Relaxed structures: ZnTe/InP on InAs0.3125P0.6875(110)

Each layer is strained to the substrate's lattice, and an alloy is one quasirandom cell.

A superlattice of the two layers (In8P8Te8Zn8), relaxed in r2SCAN:
32
Lattice="4.2059 0 0 0 5.948 0 0 0 34.0559" pbc="T T T"
Zn 0 0.164 0.975
Te 2.103 4.532 1.155
Te 0 1.51 3.263
Zn 2.103 3.045 3.326
Zn 0 0.079 5.465
Te 2.103 4.496 5.499
Te 0 1.518 7.66
Zn 2.103 3.046 7.687
Zn 0 0.072 9.845
Te 2.103 4.492 9.872
Te 0 1.522 12.032
Zn 2.103 3.053 12.067
Zn 0 0.071 14.205
Te 2.103 4.485 14.267
Te 0 1.558 16.375
Zn 2.103 3.137 16.553
P 2.103 4.394 18.507
In 0 5.816 18.651
P 0 1.443 20.642
In 2.103 2.909 20.583
P 2.103 4.406 22.668
In 0 5.88 22.706
In 2.103 2.909 24.742
P 0 1.436 24.771
P 2.103 4.41 26.814
In 0 5.883 26.843
P 0 1.432 28.917
In 2.103 2.906 28.879
P 2.103 4.417 30.943
In 0 5.883 31.002
In 2.103 2.842 32.934
P 0 1.42 33.078
